Relaxed structures: In2SnO5

In In2SnO5, one In atom in 8 was replaced by Ga, Ge or Pb. All runs used one cell of 32 atoms, in which the atoms and the lattice relaxed.

In2SnO5 (Cmcm), relaxed in r2SCAN:
{"group": "Cmcm", "cell": {"a": 4.019, "b": 10.726, "c": 10.5}, "sites": [["In", "8f", 0, 0.1379, 0.5668], ["O", "4c", 0, 0.2549, 0.75], ["O", "8f", 0, 0.0503, 0.1158], ["O", "8f", 0, 0.2995, 0.0866], ["Sn", "4c", 0, 0.182, 0.25]]}

In2SnO5 (Cmcm), relaxed in PBE0:
{"group": "Cmcm", "cell": {"a": 4.001, "b": 10.709, "c": 10.494}, "sites": [["In", "8f", 0, 0.1376, 0.5667], ["O", "4c", 0, 0.255, 0.75], ["O", "8f", 0, 0.0505, 0.1157], ["O", "8f", 0, 0.2993, 0.0871], ["Sn", "4c", 0, 0.1818, 0.25]]}

Ga substituting for In in In2SnO5 (Cmcm), 1 in 8, relaxed in r2SCAN:
32
Lattice="1.9812 5.3225 -0.0356 -7.9503 0.0096 0.0066 3.9665 -0.071 10.4813" pbc="T T T"
In -5.966 3.829 0.683
In -1.988 3.835 0.685
O 0.001 3.145 0.858
O -3.981 3.151 0.881
O 0.002 0.505 1.204
O -3.956 0.512 1.297
Sn -0.017 1.902 2.617
O -5.993 2.569 2.622
O -1.961 2.628 2.595
Sn -3.963 1.967 2.666
O -0.123 0.501 4.024
O -3.961 3.425 4.126
O -3.923 0.691 4.214
O -0.021 3.156 4.386
In 1.997 3.814 4.532
In -1.996 3.931 4.537
In -0.032 1.438 5.907
Ga -3.975 1.368 6.022
O 2.137 2.036 6.073
O -2.159 2.115 6.086
O 1.993 4.751 6.445
O -1.984 4.864 6.478
O -0.013 2.648 7.728
O -3.986 2.598 7.839
Sn -2.02 3.332 7.808
Sn 1.998 3.298 7.813
O -2.012 4.689 9.248
O 1.972 4.687 9.255
O -1.976 2.038 9.518
O 1.956 2.03 9.521
In -0.013 1.366 9.817
In 3.968 1.37 9.761

Ga substituting for In in In2SnO5 (Cmcm), 1 in 8, relaxed in PBEsol:
32
Lattice="1.9886 5.3332 -0.0365 -7.9769 0.0084 0.0059 3.9807 -0.0726 10.4716" pbc="T T T"
In -5.986 3.835 0.681
In -1.994 3.845 0.681
O 0 3.15 0.856
O -3.993 3.159 0.878
O 0.006 0.506 1.198
O -3.971 0.515 1.281
Sn -0.017 1.908 2.614
O -1.97 2.65 2.596
O 1.967 2.583 2.61
Sn -3.975 1.965 2.662
O -0.116 0.496 4.021
O -3.94 0.674 4.205
O -3.975 3.387 4.166
O -0.019 3.156 4.382
In 2.003 3.817 4.527
In -2.002 3.928 4.537
In -0.029 1.439 5.902
Ga -3.987 1.383 6.006
O 2.132 2.04 6.065
O -2.152 2.121 6.073
O 1.995 4.76 6.432
O -1.984 4.878 6.465
O -0.012 2.635 7.735
O -3.997 2.581 7.814
Sn -2.024 3.341 7.798
Sn 2.005 3.304 7.803
O -2.023 4.701 9.242
O 1.985 4.702 9.244
O 1.968 2.044 9.52
O -1.985 2.051 9.515
In -0.012 1.376 9.8
In 3.983 1.375 9.751

Ga substituting for In in In2SnO5 (Cmcm), 1 in 8, relaxed in PBE0:
32
Lattice="1.9712 5.3186 -0.034 -7.9085 0.009 0.0058 3.9467 -0.0678 10.4875" pbc="T T T"
In -5.933 3.835 0.677
In -1.978 3.833 0.687
O -3.962 3.145 0.891
O 0.003 3.14 0.861
O -0.002 0.508 1.201
O -3.939 0.51 1.296
Sn -0.015 1.896 2.617
O -1.948 2.619 2.593
O 1.945 2.56 2.619
Sn -3.944 1.96 2.666
O -0.106 0.506 4.03
O -3.939 3.407 4.127
O -3.904 0.681 4.206
O -0.021 3.149 4.387
In 1.988 3.818 4.538
In -1.986 3.925 4.543
In -0.029 1.438 5.911
Ga -3.954 1.359 6.011
O 2.136 2.043 6.086
O -2.156 2.113 6.102
O 1.983 4.749 6.447
O -1.979 4.854 6.476
O -0.012 2.656 7.714
Sn -2.008 3.337 7.816
Sn 1.988 3.305 7.82
O 3.944 2.608 7.863
O -1.987 4.693 9.252
O 1.958 4.684 9.266
O -1.957 2.047 9.521
O 1.938 2.034 9.521
In -0.013 1.36 9.831
In 3.948 1.374 9.767

Ga substituting for In in In2SnO5 (Cmcm), 1 in 8, relaxed in HSE06:
32
Lattice="1.972 5.3193 -0.0342 -7.9112 0.0088 0.0058 3.9481 -0.0681 10.4883" pbc="T T T"
In -5.935 3.835 0.677
In -1.978 3.834 0.687
O -3.963 3.145 0.891
O 0.004 3.14 0.861
O -0.002 0.509 1.201
O -3.94 0.51 1.296
Sn -0.015 1.897 2.618
O -1.949 2.62 2.593
O 1.946 2.561 2.619
Sn -3.945 1.96 2.666
O -0.105 0.506 4.03
O -3.941 3.407 4.127
O -3.905 0.681 4.207
O -0.021 3.149 4.387
In 1.989 3.818 4.539
In -1.987 3.925 4.543
In -0.029 1.438 5.911
Ga -3.955 1.359 6.012
O 2.136 2.044 6.086
O -2.156 2.113 6.102
O 1.984 4.75 6.448
O -1.98 4.854 6.476
O -0.012 2.655 7.715
Sn -2.009 3.337 7.816
Sn 1.989 3.305 7.82
O 3.946 2.607 7.863
O -1.988 4.693 9.253
O 1.959 4.684 9.266
O -1.957 2.047 9.521
O 1.939 2.034 9.522
In -0.013 1.36 9.832
In 3.949 1.374 9.768

Ge substituting for In in In2SnO5 (Cmcm), 1 in 8, relaxed in r2SCAN:
32
Lattice="1.972 5.3422 -0.0456 -7.9445 0.0212 0.0127 3.9559 -0.0935 10.554" pbc="T T T"
In -5.971 3.852 0.684
In -1.984 3.858 0.693
O -0.002 3.137 0.861
O -3.985 3.167 0.889
O 0.001 0.494 1.216
O -3.941 0.514 1.355
Sn -0.024 1.891 2.632
O 1.947 2.558 2.645
O -1.957 2.651 2.617
Sn -3.964 2.009 2.686
O -0.183 0.494 4.05
O -3.956 3.501 4.114
O -3.918 0.753 4.311
O -0.03 3.141 4.448
In 1.987 3.83 4.534
In -1.984 3.961 4.528
In -0.042 1.408 5.934
Ge -3.985 1.358 6.082
O 2.211 1.987 6.075
O -2.25 2.115 6.101
O 2.011 4.73 6.469
O -1.983 4.937 6.514
O -0.026 2.653 7.705
O -3.996 2.539 7.858
Sn -2.021 3.331 7.882
Sn 1.979 3.308 7.879
O -2.054 4.696 9.309
O 1.968 4.692 9.33
O -1.978 2.032 9.578
O 1.936 2.03 9.577
In 3.948 1.347 9.849
In -0.021 1.346 9.93

Ge substituting for In in In2SnO5 (Cmcm), 1 in 8, relaxed in PBEsol:
32
Lattice="1.9831 5.3512 -0.0486 -7.9769 0.0168 0.0108 3.9744 -0.0983 10.5403" pbc="T T T"
In -5.996 3.853 0.681
In -1.991 3.866 0.683
O -0.003 3.143 0.858
O -3.998 3.175 0.881
O 0.006 0.495 1.21
O -3.956 0.519 1.331
Sn -0.023 1.899 2.628
O 1.96 2.583 2.635
O -1.967 2.675 2.615
Sn -3.977 2.005 2.677
O -0.17 0.488 4.043
O -3.973 3.447 4.166
O -3.937 0.727 4.293
O -0.027 3.138 4.441
In 1.993 3.83 4.526
In -1.992 3.951 4.53
In -0.037 1.406 5.926
Ge -3.999 1.37 6.064
O 2.201 1.988 6.067
O -2.233 2.115 6.084
O 2.009 4.736 6.452
O -1.978 4.942 6.497
O -0.022 2.627 7.718
O -4.006 2.517 7.823
Sn -2.022 3.332 7.866
Sn 1.989 3.307 7.862
O -2.071 4.7 9.297
O 1.987 4.702 9.311
O -1.989 2.036 9.57
O 1.956 2.039 9.57
In 3.969 1.348 9.836
In -0.016 1.353 9.902

Pb substituting for In in In2SnO5 (Cmcm), 1 in 8, relaxed in r2SCAN:
32
Lattice="2.0145 5.4123 0.0264 -8.075 0.0064 -0.0004 4.0379 0.0481 10.5556" pbc="T T T"
In -6.059 3.945 0.718
In -2.02 3.936 0.72
O -4.04 3.261 0.923
O -0.003 3.253 0.93
O -4.032 0.555 1.214
O -0.005 0.551 1.229
Sn -4.052 1.986 2.611
Sn 0.008 1.978 2.635
O -2.019 2.64 2.636
O -6.061 2.666 2.635
O -4.057 0.525 3.997
O 0.001 0.575 4.063
O -4.047 3.268 4.308
O 0.005 3.256 4.345
In -2.017 3.892 4.521
In 2.014 3.955 4.576
Pb -4.051 1.452 6.019
In 0.004 1.513 5.992
O 1.963 2.262 6.229
O -1.976 2.186 6.251
O -2.02 4.759 6.469
O 2.052 4.899 6.511
O 0.003 2.816 7.974
O 4.032 2.876 8.024
Sn -2.007 3.465 7.988
Sn 2.006 3.523 7.964
O -2.001 4.946 9.344
O 1.988 4.943 9.363
O -2.018 2.233 9.693
O 2.016 2.244 9.675
In 0.007 1.555 9.865
In 4.027 1.557 9.881

Pb substituting for In in In2SnO5 (Cmcm), 1 in 8, relaxed in PBEsol:
32
Lattice="2.0222 5.4209 0.0233 -8.0986 0.0036 0 4.0493 0.0438 10.5534" pbc="T T T"
In -6.077 3.944 0.718
In -2.025 3.937 0.717
O -4.051 3.257 0.915
O -0.002 3.25 0.923
O -4.042 0.55 1.21
O -0.006 0.548 1.225
Sn -4.062 1.985 2.609
Sn 0.008 1.979 2.635
O -6.076 2.686 2.637
O -2.026 2.661 2.636
O -4.072 0.521 4.003
O 0.005 0.569 4.065
O -4.057 3.256 4.328
O 0.006 3.252 4.353
In -2.02 3.896 4.527
In 2.018 3.957 4.572
Pb -4.061 1.468 6.009
In 0.004 1.514 5.989
O -1.984 2.2 6.233
O 1.974 2.259 6.22
O -2.023 4.784 6.47
O 2.05 4.904 6.502
O 0.003 2.795 7.964
O 4.045 2.847 8.003
Sn -2.011 3.47 7.984
Sn 2.01 3.522 7.959
O -2.012 4.947 9.349
O 2.001 4.946 9.363
O -2.025 2.233 9.692
O 2.023 2.247 9.675
In 0.008 1.553 9.863
In 4.04 1.556 9.88

Pb substituting for In in In2SnO5 (Cmcm), 1 in 8, relaxed in HSE06:
32
Lattice="2.0078 5.4031 0.0254 -8.0392 0.003 -0.0008 4.0207 0.0477 10.5542" pbc="T T T"
In -6.032 3.938 0.717
In -2.01 3.932 0.715
O -0.002 3.247 0.937
O -4.02 3.254 0.93
O -4.014 0.556 1.21
O -0.004 0.553 1.226
Sn -4.032 1.978 2.609
Sn 0.009 1.972 2.634
O -2.01 2.636 2.638
O -6.033 2.656 2.633
O -4.035 0.526 4
O 0.003 0.573 4.061
O 0.007 3.248 4.338
O -4.029 3.253 4.307
In -2.007 3.89 4.523
In 2.005 3.95 4.577
Pb -4.029 1.448 6.009
In 0.006 1.503 5.987
O 1.959 2.248 6.235
O -1.967 2.181 6.254
O -2.016 4.757 6.469
O 2.036 4.884 6.508
O 0.005 2.812 7.978
O 4.016 2.864 8.018
Sn -1.997 3.461 7.985
Sn 1.999 3.514 7.962
O -1.992 4.931 9.346
O 1.988 4.93 9.36
O -2.008 2.229 9.685
O 2.009 2.241 9.671
In 0.008 1.547 9.862
In 4.012 1.55 9.879
